Relaxed structures from a DFT study of these cases:
- S in place of one W atom in the top plane of the W(110) surface
- S in place of one W atom 2.2 Å below the W(110) surface
- S in place of one W atom 4.4 Å below the W(110) surface

They can include metastable forms, forms that only their symmetry keeps from distorting, and reference structures, such as a clean host or a free molecule. Many lattices were held, and may come from another functional. Learned potentials proposed many of the starting structures, and made any amorphous part.

A slab (1 S and 47 W atoms), relaxed in rev-vdW-DF2 with the first 16 atoms held:
48
Lattice="7.7703 0 0 -2.5901 7.3259 0 0 0 24.7" pbc="T T F"
W 0 0 5.5
W 2.59 0.916 5.5
W 5.18 1.831 5.5
W 0 2.747 5.5
W 2.59 3.663 5.5
W 5.18 4.579 5.5
W 0 5.494 5.5
W 2.59 6.41 5.5
W 3.885 0 7.743
W 6.475 0.916 7.743
W 1.295 1.831 7.743
W 3.885 2.747 7.743
W -1.295 3.663 7.743
W 1.295 4.579 7.743
W 3.885 5.494 7.743
W -1.295 6.41 7.743
W -0.001 0 9.991
W 2.588 0.915 9.985
W 5.176 1.834 9.985
W -0.001 2.747 9.994
W 2.587 3.665 9.983
W 5.18 4.581 9.985
W -0.002 5.496 9.991
W 2.59 6.41 9.994
W 3.886 0 12.22
W 6.486 0.908 12.233
W 1.298 1.838 12.224
W 3.887 2.746 12.219
W 6.475 3.661 12.22
W 1.289 4.583 12.24
W 3.88 5.489 12.224
W -1.29 6.406 12.229
W 5.151 1.851 14.437
W 7.758 0.008 14.452
W 2.568 0.885 14.48
W -0.007 2.737 14.498
W 2.588 3.663 14.481
W 5.201 4.609 14.48
W 0.003 5.491 14.503
W 2.597 6.418 14.497
W 6.41 0.96 16.631
W 1.331 1.762 16.647
W 3.896 2.738 16.619
W -1.273 3.651 16.599
W 1.367 4.526 16.605
W 3.96 5.481 16.647
W 1.312 7.307 16.598
S -2.277 7.102 17.882

A slab (1 S and 47 W atoms), relaxed in rev-vdW-DF2 with the first 16 atoms held:
48
Lattice="7.7703 0 0 -2.5901 7.3259 0 0 0 24.7" pbc="T T F"
W 0 0 5.5
W 2.59 0.916 5.5
W 5.18 1.831 5.5
W 0 2.747 5.5
W 2.59 3.663 5.5
W 5.18 4.579 5.5
W 0 5.494 5.5
W 2.59 6.41 5.5
W 3.885 0 7.743
W 6.475 0.916 7.743
W 1.295 1.831 7.743
W 3.885 2.747 7.743
W -1.295 3.663 7.743
W 1.295 4.579 7.743
W 3.885 5.494 7.743
W -1.295 6.41 7.743
W 0.001 0.001 9.995
W 2.589 0.913 9.979
W 5.179 1.832 9.989
W -0.002 2.748 9.992
W 2.591 3.662 9.989
W 5.181 4.58 9.983
W 0.001 5.496 9.995
W 2.591 6.409 9.992
W 3.887 0.002 12.227
W 6.484 0.911 12.229
W 1.296 1.833 12.227
W 3.885 2.747 12.22
W 6.472 3.663 12.228
W 1.288 4.585 12.229
W 3.886 5.492 12.228
W -1.297 6.408 12.233
W 2.573 0.891 14.478
W 5.187 1.845 14.473
W 0.012 2.742 14.452
W 2.601 3.674 14.473
W 5.194 4.598 14.492
W -0.011 5.485 14.508
W 2.581 6.42 14.452
W 5.175 7.312 14.508
W 6.429 0.942 16.6
W 1.27 1.861 16.58
W 1.335 4.544 16.6
W 1.331 7.312 16.58
W 3.858 2.709 16.677
W -1.246 3.651 16.66
W 3.857 5.536 16.66
S 4.917 4.206 18.365

A slab (1 S and 47 W atoms), relaxed in rev-vdW-DF2 with the first 16 atoms held:
48
Lattice="7.7703 0 0 -2.5901 7.3259 0 0 0 24.7" pbc="T T F"
W 0 0 5.5
W 2.59 0.916 5.5
W 5.18 1.831 5.5
W 0 2.747 5.5
W 2.59 3.663 5.5
W 5.18 4.579 5.5
W 0 5.494 5.5
W 2.59 6.41 5.5
W 3.885 0 7.743
W 6.475 0.916 7.743
W 1.295 1.831 7.743
W 3.885 2.747 7.743
W -1.295 3.663 7.743
W 1.295 4.579 7.743
W 3.885 5.494 7.743
W -1.295 6.41 7.743
W -0.002 0.004 9.98
W 2.591 0.915 9.989
W 5.182 1.827 9.983
W -0.007 2.752 10.004
W 2.586 3.663 9.98
W 5.181 4.578 9.989
W 0.005 5.495 9.983
W 2.596 6.406 10.001
W 3.877 0.006 12.217
W 6.478 0.918 12.234
W 1.312 1.819 12.21
W 3.889 2.756 12.205
W -1.282 3.653 12.223
W 1.293 4.575 12.234
W 3.873 5.503 12.211
W -1.302 6.403 12.205
W 2.547 6.441 14.447
W 2.601 0.908 14.475
W 5.191 1.877 14.482
W 0.074 2.695 14.459
W 2.622 3.668 14.469
W -0.039 5.469 14.482
W 5.186 7.294 14.469
S 5.27 4.516 14.91
W 6.49 0.896 16.611
W -1.199 3.595 16.642
W 1.319 4.572 16.611
W 3.856 5.515 16.578
W 1.333 1.805 16.697
W 3.845 2.682 16.652
W -1.247 6.47 16.652
W 1.297 7.325 16.684

A slab (1 S and 47 W atoms), relaxed in rev-vdW-DF2 with the first 16 atoms held:
48
Lattice="7.7703 0 0 -2.5901 7.3259 0 0 0 24.7" pbc="T T F"
W 0 0 5.5
W 2.59 0.916 5.5
W 5.18 1.831 5.5
W 0 2.747 5.5
W 2.59 3.663 5.5
W 5.18 4.579 5.5
W 0 5.494 5.5
W 2.59 6.41 5.5
W 3.885 0 7.743
W 6.475 0.916 7.743
W 1.295 1.831 7.743
W 3.885 2.747 7.743
W -1.295 3.663 7.743
W 1.295 4.579 7.743
W 3.885 5.494 7.743
W -1.295 6.41 7.743
W 0 0.004 9.984
W 2.589 0.914 9.989
W 5.183 1.826 9.979
W -0.007 2.753 10.003
W 2.584 3.663 9.979
W 5.18 4.579 9.99
W 0.004 5.495 9.984
W 2.597 6.406 10.003
W 3.873 0.008 12.212
W 6.477 0.917 12.233
W 1.307 1.822 12.212
W 3.887 2.749 12.192
W -1.287 3.652 12.219
W 1.296 4.581 12.233
W 3.872 5.499 12.219
W -1.302 6.401 12.219
W 2.594 0.921 14.475
W 5.182 1.872 14.472
W 0.058 2.713 14.452
W 2.628 3.678 14.471
W -0.018 5.488 14.477
W 2.539 6.453 14.452
W 5.181 7.307 14.477
S 5.074 4.426 14.898
W 6.475 0.923 16.614
W -1.234 3.619 16.604
W 1.302 4.58 16.614
W 3.824 5.537 16.603
W -1.256 6.465 16.63
W 3.873 0.02 16.691
W 1.318 1.826 16.691
W 3.837 2.679 16.673

A slab (1 S and 47 W atoms), relaxed in rev-vdW-DF2 with the first 16 atoms held:
48
Lattice="7.7703 0 0 -2.5901 7.3259 0 0 0 24.7" pbc="T T F"
W 0 0 5.5
W 2.59 0.916 5.5
W 5.18 1.831 5.5
W 0 2.747 5.5
W 2.59 3.663 5.5
W 5.18 4.579 5.5
W 0 5.494 5.5
W 2.59 6.41 5.5
W 3.885 0 7.743
W 6.475 0.916 7.743
W 1.295 1.831 7.743
W 3.885 2.747 7.743
W -1.295 3.663 7.743
W 1.295 4.579 7.743
W 3.885 5.494 7.743
W -1.295 6.41 7.743
W 0.008 0 10.005
W 2.616 0.953 9.978
W 5.187 1.827 9.976
W 0.003 2.747 10.005
W 2.584 3.668 9.976
W 5.154 4.541 9.952
W -0.002 5.502 10.005
W 2.589 6.413 10.005
S -1.473 6.158 11.855
W 6.427 0.95 12.241
W 1.289 1.812 12.214
W 3.879 2.738 12.225
W 6.459 3.687 12.23
W 1.344 4.544 12.241
W 3.914 5.487 12.23
W 1.279 7.314 12.214
W 2.581 0.903 14.464
W 5.164 1.827 14.479
W -0.006 2.739 14.457
W 2.591 3.646 14.479
W 5.165 4.556 14.525
W 0 5.47 14.458
W 2.585 6.402 14.457
W 5.157 7.318 14.458
W 6.501 0.882 16.612
W 1.282 1.822 16.635
W 3.872 2.728 16.627
W 1.255 4.592 16.612
W -1.299 6.404 16.612
W 1.29 7.311 16.635
W 6.476 3.644 16.65
W 3.867 5.489 16.65
